Relaxed structures from a DFT study of Co(CO)3(NO) adsorbed on bare Si(100), with buckled dimers (p(2×2))

They can include metastable forms and reference structures, such as a clean host or a free molecule. Learned potentials proposed many of the starting structures, and made any amorphous part.

A slab (C3CoH16NO4Si56), relaxed in r2SCAN+rVV10 with the first 32 atoms held:
81
Lattice="10.8715 0 0 0 10.8715 0 0 0 30" pbc="T T F"
H 0.814 0.797 5.007
H 6.227 0.815 5
H 1.92 1.904 5.007
H 7.338 1.927 5
H 3.515 3.532 5.007
H 8.969 3.509 5
H 4.622 4.638 5.007
H 10.08 4.62 5
H 6.25 6.233 5.007
H 0.791 6.251 5
H 7.356 7.339 5.007
H 1.903 7.362 5
H 3.533 8.945 5
H 8.951 8.968 5.007
H 4.644 10.056 5
H 10.057 10.074 5.007
Si 0 0 5.929
Si 5.436 0 5.929
Si 2.718 2.718 5.929
Si 8.154 2.718 5.929
Si 0 5.436 5.929
Si 5.436 5.436 5.929
Si 2.718 8.154 5.929
Si 8.154 8.154 5.929
Si 4.077 1.359 7.287
Si 9.513 1.359 7.287
Si 1.359 4.077 7.287
Si 6.795 4.077 7.287
Si 4.077 6.795 7.287
Si 9.513 6.795 7.287
Si 1.359 9.513 7.287
Si 6.795 9.513 7.287
Si 8.106 0.02 8.64
Si 10.827 2.785 8.63
Si 0.038 8.102 8.632
Si 2.752 10.854 8.636
Si 5.446 2.682 8.653
Si 2.714 5.41 8.655
Si 8.162 5.45 8.655
Si 5.445 8.182 8.651
Si 1.37 1.414 9.85
Si 9.479 9.464 9.859
Si 4.065 4.019 9.985
Si 6.824 6.837 9.991
Si 6.756 1.342 10.104
Si 9.496 4.128 10.088
Si 1.372 6.745 10.067
Si 4.122 9.531 10.069
Si 10.836 0.028 11.019
Si 2.692 2.638 11.348
Si 5.441 5.428 11.257
Si 8.102 2.768 11.433
Si 2.798 8.088 11.375
Si 8.196 8.209 11.372
Si 10.857 5.468 11.536
Si 5.41 0.002 11.581
Si 1.352 9.611 12.349
Si 9.528 1.263 12.505
Si 1.337 3.978 12.811
Si 6.657 4.095 12.787
Si 4.219 6.777 12.771
Si 3.986 1.404 12.933
Si 9.589 6.967 12.926
Si 6.824 9.436 12.866
Si 3.429 4.711 13.529
Si 7.473 6.167 13.535
Si 0.404 2.06 13.824
Si 10.517 9.075 13.806
Si 2.043 0.33 13.893
Si 8.654 10.501 13.925
Si 4.989 3.156 14.217
Si 5.88 7.704 14.196
N 0.229 10.07 15.156
O 1.644 10.358 15.34
C 10.29 2.093 15.552
Co 9.79 0.27 15.959
O 10.006 3.069 16.153
C 8.159 0.711 16.395
O 7.091 0.989 16.705
C 10.604 0.374 17.541
O 0.212 0.398 18.572

A slab (C3CoH16NO4Si56), relaxed in r2SCAN+rVV10 with the first 32 atoms held:
81
Lattice="10.8715 0 0 0 10.8715 0 0 0 30" pbc="T T F"
H 0.814 0.797 5.007
H 6.227 0.815 5
H 1.92 1.904 5.007
H 7.338 1.927 5
H 3.515 3.532 5.007
H 8.969 3.509 5
H 4.622 4.638 5.007
H 10.08 4.62 5
H 6.25 6.233 5.007
H 0.791 6.251 5
H 7.356 7.339 5.007
H 1.903 7.362 5
H 3.533 8.945 5
H 8.951 8.968 5.007
H 4.644 10.056 5
H 10.057 10.074 5.007
Si 0 0 5.929
Si 5.436 0 5.929
Si 2.718 2.718 5.929
Si 8.154 2.718 5.929
Si 0 5.436 5.929
Si 5.436 5.436 5.929
Si 2.718 8.154 5.929
Si 8.154 8.154 5.929
Si 4.077 1.359 7.287
Si 9.513 1.359 7.287
Si 1.359 4.077 7.287
Si 6.795 4.077 7.287
Si 4.077 6.795 7.287
Si 9.513 6.795 7.287
Si 1.359 9.513 7.287
Si 6.795 9.513 7.287
Si 5.481 2.65 8.63
Si 8.2 5.419 8.636
Si 2.678 5.452 8.633
Si 5.395 8.22 8.631
Si 2.725 0.026 8.654
Si 0 2.751 8.657
Si 10.862 8.122 8.655
Si 8.148 10.844 8.659
Si 4.054 4.016 9.844
Si 6.833 6.863 9.845
Si 1.387 1.413 9.992
Si 9.483 9.456 10.008
Si 6.808 1.294 10.082
Si 9.55 4.093 10.092
Si 1.316 6.776 10.074
Si 4.068 9.58 10.079
Si 5.449 5.439 10.972
Si 0.001 0.003 11.251
Si 8.212 2.651 11.403
Si 2.765 2.789 11.374
Si 8.095 8.087 11.405
Si 2.644 8.224 11.374
Si 0.019 5.426 11.575
Si 5.45 10.857 11.567
Si 6.735 4.145 12.398
Si 4.088 6.706 12.356
Si 9.649 1.331 12.773
Si 1.228 9.537 12.768
Si 4.148 1.506 12.888
Si 1.434 4.021 12.919
Si 9.488 6.846 12.896
Si 6.698 9.334 12.954
Si 2.038 0.73 13.539
Si 8.82 10.137 13.515
Si 7.605 5.734 13.845
Si 5.086 3.474 13.886
Si 3.356 5.104 13.859
Si 5.775 7.194 13.863
Si 0.447 2.264 14.2
Si 10.423 8.612 14.184
N 5.147 6.166 15.146
O 3.718 5.96 15.306
O 7.846 2.221 15.591
C 7.232 3.188 15.621
Co 6.318 4.678 15.774
C 7.385 5.733 16.715
C 5.131 4.169 17.027
O 8.064 6.413 17.329
O 4.379 3.832 17.809

A slab (C3CoH16NO4Si56), relaxed in r2SCAN+rVV10 with the first 32 atoms held:
81
Lattice="10.8715 0 0 0 10.8715 0 0 0 30" pbc="T T F"
H 0.814 0.797 5.007
H 6.227 0.815 5
H 1.92 1.904 5.007
H 7.338 1.927 5
H 3.515 3.532 5.007
H 8.969 3.509 5
H 4.622 4.638 5.007
H 10.08 4.62 5
H 6.25 6.233 5.007
H 0.791 6.251 5
H 7.356 7.339 5.007
H 1.903 7.362 5
H 3.533 8.945 5
H 8.951 8.968 5.007
H 4.644 10.056 5
H 10.057 10.074 5.007
Si 0 0 5.929
Si 5.436 0 5.929
Si 2.718 2.718 5.929
Si 8.154 2.718 5.929
Si 0 5.436 5.929
Si 5.436 5.436 5.929
Si 2.718 8.154 5.929
Si 8.154 8.154 5.929
Si 4.077 1.359 7.287
Si 9.513 1.359 7.287
Si 1.359 4.077 7.287
Si 6.795 4.077 7.287
Si 4.077 6.795 7.287
Si 9.513 6.795 7.287
Si 1.359 9.513 7.287
Si 6.795 9.513 7.287
Si 2.72 0.017 8.646
Si 8.141 0.007 8.647
Si 5.47 2.676 8.644
Si 10.852 2.755 8.65
Si 2.695 5.449 8.646
Si 8.187 5.416 8.639
Si 0.018 8.117 8.644
Si 5.402 8.185 8.632
Si 4.077 4.051 9.905
Si 6.805 6.812 9.888
Si 9.515 9.495 9.933
Si 1.369 1.413 9.963
Si 4.058 9.539 10.046
Si 6.81 1.337 10.091
Si 9.531 4.097 10.093
Si 1.332 6.768 10.085
Si 10.87 0.01 11.248
Si 5.455 5.424 11.158
Si 2.724 2.777 11.331
Si 8.15 8.134 11.269
Si 2.65 8.22 11.408
Si 8.2 2.692 11.465
Si 5.436 10.834 11.478
Si 0.001 5.427 11.559
Si 4.124 6.804 12.514
Si 6.737 4.109 12.643
Si 4.03 1.357 12.771
Si 9.665 1.357 12.787
Si 9.489 6.938 12.79
Si 6.817 9.411 12.795
Si 1.18 9.5 12.781
Si 1.393 3.994 12.893
Si 1.938 0.689 13.522
Si 8.895 10.159 13.53
Si 3.405 5.012 13.736
Si 4.894 3.268 13.8
Si 7.57 5.964 13.787
Si 5.844 7.555 13.877
Si 0.422 2.287 14.257
Si 10.435 8.56 14.254
N 4.521 5.114 15.149
O 4.826 3.662 15.453
C 7.53 5.625 15.726
Co 5.761 6.343 15.943
O 8.275 5.162 16.505
C 6.335 7.906 16.462
O 6.709 8.908 16.879
C 5.504 5.543 17.502
O 5.293 5.075 18.516

A slab (H16Si56), relaxed in r2SCAN+rVV10 with the first 32 atoms held:
72
Lattice="10.8715 0 0 0 10.8715 0 0 0 26" pbc="T T F"
H 0.814 0.797 5.007
H 6.227 0.815 5
H 1.92 1.904 5.007
H 7.338 1.927 5
H 3.515 3.532 5.007
H 8.969 3.509 5
H 4.622 4.638 5.007
H 10.08 4.62 5
H 6.25 6.233 5.007
H 0.791 6.251 5
H 7.356 7.339 5.007
H 1.903 7.362 5
H 3.533 8.945 5
H 8.951 8.968 5.007
H 4.644 10.056 5
H 10.057 10.074 5.007
Si 0 0 5.929
Si 5.436 0 5.929
Si 2.718 2.718 5.929
Si 8.154 2.718 5.929
Si 0 5.436 5.929
Si 5.436 5.436 5.929
Si 2.718 8.154 5.929
Si 8.154 8.154 5.929
Si 4.077 1.359 7.287
Si 9.513 1.359 7.287
Si 1.359 4.077 7.287
Si 6.795 4.077 7.287
Si 4.077 6.795 7.287
Si 9.513 6.795 7.287
Si 1.359 9.513 7.287
Si 6.795 9.513 7.287
Si 8.122 0.03 8.643
Si 5.47 2.682 8.642
Si 10.845 2.736 8.645
Si 8.168 5.414 8.645
Si 2.704 5.458 8.645
Si 0.027 8.136 8.645
Si 5.402 8.19 8.642
Si 2.75 10.842 8.643
Si 1.364 1.35 9.907
Si 4.091 4.069 9.906
Si 6.782 6.803 9.906
Si 9.509 9.523 9.906
Si 6.785 1.346 10.109
Si 9.497 4.065 10.085
Si 1.375 6.808 10.085
Si 4.087 9.526 10.109
Si 0 0.001 11.249
Si 2.762 2.675 11.217
Si 5.436 5.436 11.248
Si 8.111 8.198 11.216
Si 0 5.436 11.446
Si 5.436 0 11.549
Si 8.149 2.713 11.509
Si 2.723 8.159 11.51
Si 1.425 4.011 12.7
Si 9.447 6.861 12.7
Si 9.498 1.211 12.781
Si 3.99 1.446 12.782
Si 6.646 4.062 12.78
Si 4.226 6.81 12.78
Si 6.882 9.427 12.783
Si 1.374 9.662 12.781
Si 0.719 1.938 13.489
Si 3.498 4.718 13.487
Si 7.374 6.154 13.487
Si 10.152 8.933 13.489
Si 2.337 0.44 14.183
Si 4.996 3.099 14.181
Si 5.876 7.773 14.181
Si 8.535 10.433 14.183
